Relaxed structures: Fm-3m NaCl(100) on Fm-3m K2Te(110)

6 cells of NaCl(100) on 2 of K2Te(110), with [011] along [001]; the film is strained by +3.6% and −2.4% in the plane and −0.1% along its normal. The learned potential PET-MAD placed the film on the substrate, for up to three pairs of terminations. DFT then relaxed up to 6 Å on each side of the interface, with the rest of the substrate held and the rest of the film rigid, and the same atoms of each slab alone.

The interface (42 Cl, 28 K, 42 Na and 14 Te atoms), relaxed in r2SCAN+rVV10:
126
Lattice="0 8.1311 0 -11.4991 0 0 0 0 50.4" pbc="T T F"
K -8.63 1.867 6.708
K -2.88 1.867 6.708
K -8.629 6.262 6.704
K -2.879 6.262 6.704
Te -5.755 8.13 6.774
Te -0.005 8.13 6.774
Te -8.63 4.066 9.444
Te -2.881 4.066 9.444
K -5.752 2.044 9.54
K -0.003 2.044 9.54
K -5.753 6.087 9.542
K -0.003 6.087 9.542
Te -5.75 0 12.367
Te 0 0 12.367
K -8.624 2.033 12.367
K -2.875 2.033 12.367
K -8.624 6.098 12.367
K -2.875 6.098 12.367
K -5.75 2.033 15.242
K 0 2.033 15.242
Te -8.624 4.066 15.242
Te -2.875 4.066 15.242
K -5.75 6.098 15.242
K 0 6.098 15.242
Te -5.75 0 18.117
Te 0 0 18.117
K -8.624 2.033 18.117
K -2.875 2.033 18.117
K -8.624 6.098 18.117
K -2.875 6.098 18.117
K -5.723 2.037 20.944
K -0.017 2.034 20.946
K -5.725 6.049 20.926
K -0.015 6.047 20.925
Te -8.62 4.042 20.978
Te -2.87 4.04 21.084
K -8.619 1.875 23.72
K -8.614 6.17 23.724
Te -11.486 8.087 23.66
Te -5.747 8.092 23.658
K -2.864 1.911 23.967
K -2.87 6.127 23.95
Na -10.675 8.051 26.695
Na -6.55 8.052 26.694
Cl -8.611 5.944 26.845
Cl -8.612 2.014 26.851
Cl -4.682 2.03 27.028
Cl -1.04 2.031 27.027
Cl -4.685 5.934 27.014
Cl -1.037 5.935 27.018
Na -10.582 3.979 27.103
Na -6.641 3.978 27.101
Na -2.862 8.048 27.184
Na -2.861 3.985 27.338
Na -8.609 1.911 29.72
Na -8.609 6.043 29.719
Cl -10.53 8.043 29.697
Cl -6.688 8.042 29.697
Na -4.792 1.937 29.811
Na -0.926 1.936 29.811
Cl -10.508 3.977 29.806
Cl -6.709 3.978 29.805
Na -4.794 6.018 29.807
Na -0.925 6.018 29.809
Cl -2.86 3.979 29.934
Cl -2.86 8.042 29.852
Cl -8.608 1.947 32.583
Cl -4.776 1.947 32.583
Cl -0.942 1.947 32.583
Na -10.525 3.979 32.583
Na -6.692 3.979 32.583
Na -2.859 3.979 32.583
Cl -8.608 6.012 32.583
Cl -4.776 6.012 32.583
Cl -0.942 6.012 32.583
Na -10.525 8.045 32.583
Na -6.692 8.045 32.583
Na -2.859 8.045 32.583
Na -8.608 1.947 35.357
Na -4.776 1.947 35.357
Na -0.942 1.947 35.357
Cl -10.525 3.979 35.357
Cl -6.692 3.979 35.357
Cl -2.859 3.979 35.357
Na -8.608 6.012 35.357
Na -4.776 6.012 35.357
Na -0.942 6.012 35.357
Cl -10.525 8.045 35.357
Cl -6.692 8.045 35.357
Cl -2.859 8.045 35.357
Cl -8.608 1.947 38.131
Cl -4.776 1.947 38.131
Cl -0.942 1.947 38.131
Na -10.525 3.979 38.131
Na -6.692 3.979 38.131
Na -2.859 3.979 38.131
Cl -8.608 6.012 38.131
Cl -4.776 6.012 38.131
Cl -0.942 6.012 38.131
Na -10.525 8.045 38.131
Na -6.692 8.045 38.131
Na -2.859 8.045 38.131
Na -8.597 1.951 40.922
Na -4.764 1.951 40.922
Na -0.931 1.951 40.922
Cl -10.523 3.978 40.892
Cl -6.69 3.978 40.892
Cl -2.857 3.978 40.892
Na -8.597 6.016 40.922
Na -4.764 6.016 40.922
Na -0.931 6.016 40.922
Cl -10.523 8.043 40.892
Cl -6.69 8.043 40.892
Cl -2.857 8.043 40.892
Na -10.521 3.977 43.623
Na -6.688 3.977 43.623
Na -2.855 3.977 43.623
Na -10.521 8.043 43.623
Na -6.688 8.043 43.623
Na -2.855 8.043 43.623
Cl -8.606 1.942 43.729
Cl -4.772 1.942 43.729
Cl -0.94 1.942 43.729
Cl -8.606 6.008 43.729
Cl -4.772 6.008 43.729
Cl -0.94 6.008 43.729

The strained slab of Fm-3m NaCl(100) alone (42 Cl and 42 Na atoms), relaxed in r2SCAN+rVV10:
84
Lattice="0 8.1311 0 -11.4991 0 0 0 0 30.24" pbc="T T F"
Cl -8.598 1.933 6.752
Cl -4.765 1.93 6.755
Cl -0.931 1.931 6.754
Cl -8.597 5.995 6.751
Cl -4.766 5.998 6.755
Cl -0.931 5.999 6.754
Na -10.515 3.965 6.855
Na -6.678 3.964 6.857
Na -2.847 3.967 6.866
Na -10.512 8.031 6.86
Na -6.682 8.03 6.861
Na -2.849 8.031 6.865
Na -8.599 1.93 9.546
Na -4.767 1.932 9.549
Na -0.928 1.931 9.549
Na -8.598 6 9.545
Na -4.768 5.998 9.549
Na -0.928 5.996 9.55
Cl -10.515 3.966 9.583
Cl -6.682 3.966 9.583
Cl -2.849 3.965 9.584
Cl -10.514 8.031 9.582
Cl -6.684 8.031 9.583
Cl -2.849 8.031 9.585
Cl -8.601 1.936 12.343
Cl -4.768 1.936 12.343
Cl -0.934 1.936 12.343
Na -10.517 3.969 12.343
Na -6.684 3.969 12.343
Na -2.851 3.969 12.343
Cl -8.601 6.001 12.343
Cl -4.768 6.001 12.343
Cl -0.934 6.001 12.343
Na -10.517 8.034 12.343
Na -6.684 8.034 12.343
Na -2.851 8.034 12.343
Na -8.601 1.936 15.117
Na -4.768 1.936 15.117
Na -0.934 1.936 15.117
Cl -10.517 3.969 15.117
Cl -6.684 3.969 15.117
Cl -2.851 3.969 15.117
Na -8.601 6.001 15.117
Na -4.768 6.001 15.117
Na -0.934 6.001 15.117
Cl -10.517 8.034 15.117
Cl -6.684 8.034 15.117
Cl -2.851 8.034 15.117
Cl -8.601 1.936 17.891
Cl -4.768 1.936 17.891
Cl -0.934 1.936 17.891
Na -10.517 3.969 17.891
Na -6.684 3.969 17.891
Na -2.851 3.969 17.891
Cl -8.601 6.001 17.891
Cl -4.768 6.001 17.891
Cl -0.934 6.001 17.891
Na -10.517 8.034 17.891
Na -6.684 8.034 17.891
Na -2.851 8.034 17.891
Na -8.589 1.94 20.682
Na -4.756 1.94 20.682
Na -0.923 1.94 20.682
Cl -10.515 3.967 20.652
Cl -6.682 3.967 20.652
Cl -2.849 3.967 20.652
Na -8.589 6.005 20.682
Na -4.756 6.005 20.682
Na -0.923 6.005 20.682
Cl -10.515 8.033 20.652
Cl -6.682 8.033 20.652
Cl -2.849 8.033 20.652
Na -10.513 3.966 23.384
Na -6.68 3.966 23.384
Na -2.847 3.966 23.384
Na -10.513 8.032 23.384
Na -6.68 8.032 23.384
Na -2.847 8.032 23.384
Cl -8.598 1.932 23.489
Cl -4.765 1.932 23.489
Cl -0.932 1.932 23.489
Cl -8.598 5.997 23.489
Cl -4.765 5.997 23.489
Cl -0.932 5.997 23.489
